Relaxed structures: Pm-3m Ti3AlC(100) on Fm-3m Co2MnSn(100)

1 cell of Ti3AlC(100) on 1 of Co2MnSn(100), with [001] along [011]; the film is strained by +0.8% and +0.8% in the plane and −0.4% along its normal. The learned potential PET-MAD placed the film on the substrate, for up to three pairs of terminations. DFT then relaxed up to 6 Å on each side of the interface, with the rest of the substrate held and the rest of the film rigid, and the same atoms of each slab alone.

The interface (3 Al, 3 C, 8 Co, 4 Mn, 4 Sn and 9 Ti atoms), relaxed in r2SCAN+rVV10:
31
Lattice="4.197 0 0 0 4.197 0 0 0 35.84" pbc="T T F"
Mn 0 0 6.85
Sn 2.099 2.099 6.85
Co 2.099 0 8.334
Co 0 2.099 8.334
Sn 0 0 9.818
Mn 2.099 2.099 9.818
Co 2.099 0 11.302
Co 0 2.099 11.302
Mn 4.196 0 12.78
Sn 2.098 2.098 12.789
Co 4.196 2.098 14.259
Co 2.096 4.196 14.259
Sn 4.195 4.196 15.703
Mn 2.096 2.098 15.771
Co 4.193 2.098 17.317
Co 2.096 4.195 17.317
Al 2.095 2.097 18.628
Ti 4.194 4.196 18.593
Ti 4.193 2.097 20.659
Ti 2.095 4.196 20.659
C 4.193 4.195 20.654
Al 2.094 2.097 22.735
Ti 4.193 4.195 22.739
C 4.191 0 24.823
Ti 4.195 2.098 24.811
Ti 2.092 4.194 24.811
Ti 4.192 0 26.867
Al 2.094 2.1 26.895
Ti 2.095 0 28.778
Ti 4.193 2.097 28.779
C 4.194 4.196 29.061

The slab of Fm-3m Co2MnSn(100) alone (8 Co, 4 Mn and 4 Sn atoms), relaxed in r2SCAN+rVV10:
16
Lattice="4.197 0 0 0 4.197 0 0 0 24" pbc="T T F"
Mn 0 0 6.806
Sn 2.099 2.099 6.806
Co 2.099 0 8.29
Co 0 2.099 8.29
Sn 0 0 9.774
Mn 2.099 2.099 9.774
Co 2.099 0 11.258
Co 0 2.099 11.258
Mn 0 0 12.747
Sn 2.099 2.099 12.734
Co 2.098 0 14.223
Co 0 2.099 14.223
Sn 0 0 15.733
Mn 2.098 2.099 15.675
Co 2.098 0.001 17.298
Co 0 2.098 17.298

The strained slab of Pm-3m Ti3AlC(100) alone (3 Al, 3 C and 9 Ti atoms), relaxed in r2SCAN+rVV10:
15
Lattice="4.197 0 0 0 4.197 0 0 0 24" pbc="T T F"
Ti 4.196 4.195 6.75
Al 2.097 2.097 6.86
Ti 4.196 2.097 8.784
Ti 2.097 4.195 8.784
C 4.195 4.195 8.786
Al 2.097 2.097 10.87
Ti 4.196 4.195 10.856
C 4.194 0 12.946
Ti 0.001 2.098 12.934
Ti 2.095 4.194 12.935
Ti 4.195 0 14.99
Al 2.097 2.1 15.018
Ti 2.098 0 16.901
Ti 4.196 2.097 16.902
C 0 4.196 17.185

The interface (3 Al, 3 C, 8 Co, 4 Mn, 4 Sn and 9 Ti atoms), relaxed in r2SCAN+rVV10:
31
Lattice="4.197 0 0 0 4.197 0 0 0 35.84" pbc="T T F"
Co 2.099 0 6.663
Co 0 2.099 6.663
Sn 0 0 8.147
Mn 2.099 2.099 8.147
Co 2.099 0 9.631
Co 0 2.099 9.631
Mn 0 0 11.115
Sn 2.099 2.099 11.115
Co 2.1 0 12.589
Co 0 2.097 12.589
Mn 2.099 2.098 14.07
Sn 0.002 4.195 14.061
Co 2.102 0.001 15.58
Co 4.196 2.096 15.58
Sn 2.098 2.099 17.041
Mn 0.002 4.196 16.997
C 0.001 0 19.018
Ti 2.099 0 19.064
Ti 0.001 2.099 19.063
Ti 0.001 0 21.114
Al 2.1 2.098 21.138
C 0.002 0 23.189
Ti 0.002 2.098 23.203
Ti 2.1 4.197 23.203
Al 2.099 2.099 25.265
Ti 0.004 4.195 25.27
Ti 0.005 2.097 27.324
Ti 2.097 4.193 27.324
C 4.196 4.195 27.338
Al 2.102 2.098 29.247
Ti 0.002 4.194 29.34

The slab of Fm-3m Co2MnSn(100) alone (8 Co, 4 Mn and 4 Sn atoms), relaxed in r2SCAN+rVV10:
16
Lattice="4.197 0 0 0 4.197 0 0 0 24" pbc="T T F"
Co 2.099 0 6.806
Co 0 2.099 6.806
Sn 0 0 8.29
Mn 2.099 2.099 8.29
Co 2.099 0 9.774
Co 0 2.099 9.774
Mn 0 0 11.258
Sn 2.099 2.099 11.258
Co 2.098 0 12.74
Co 0 2.099 12.74
Sn 0 0 14.208
Mn 2.098 2.099 14.239
Co 2.098 0 15.748
Co 0 2.099 15.748
Mn 0 0 17.141
Sn 2.099 2.099 17.269

The strained slab of Pm-3m Ti3AlC(100) alone (3 Al, 3 C and 9 Ti atoms), relaxed in r2SCAN+rVV10:
15
Lattice="4.197 0 0 0 4.197 0 0 0 24" pbc="T T F"
C 0.006 0 6.742
Ti 2.105 0 7.025
Ti 0.006 2.099 7.025
Al 2.104 2.099 8.944
Ti 0.006 0 8.958
C 0.006 0.001 11.03
Ti 2.105 0 11.036
Ti 0.007 2.099 11.036
Al 2.103 2.1 13.11
Ti 0.009 4.196 13.115
Ti 0.01 2.098 15.169
C 0.003 4.196 15.183
Ti 2.101 4.194 15.169
Al 2.107 2.099 17.092
Ti 0.007 4.195 17.185

The interface (3 Al, 3 C, 8 Co, 4 Mn, 4 Sn and 9 Ti atoms), relaxed in r2SCAN+rVV10:
31
Lattice="4.197 0 0 0 4.197 0 0 0 35.84" pbc="T T F"
Mn 0 0 6.72
Sn 2.099 2.099 6.72
Co 2.099 0 8.204
Co 0 2.099 8.204
Sn 0 0 9.688
Mn 2.099 2.099 9.688
Co 2.099 0 11.172
Co 0 2.099 11.172
Mn 0 0 12.652
Sn 2.098 2.099 12.656
Co 2.098 0 14.149
Co 0 2.099 14.14
Sn 0 0 15.604
Mn 2.098 2.099 15.613
Co 2.098 0 17.065
Co 4.196 2.099 17.2
Ti 4.196 0 18.724
Ti 2.098 2.099 18.7
C 2.098 0 18.925
Ti 2.098 0 20.909
Al 4.196 2.099 20.893
C 2.097 0 22.98
Ti 4.196 0 23.004
Ti 2.098 2.099 23.007
Al 4.194 2.1 25.061
Ti 2.099 4.196 25.066
Ti 2.101 2.097 27.12
C 2.094 4.196 27.134
Ti 4.192 4.193 27.12
Al 0.001 2.099 29.043
Ti 2.098 4.195 29.136
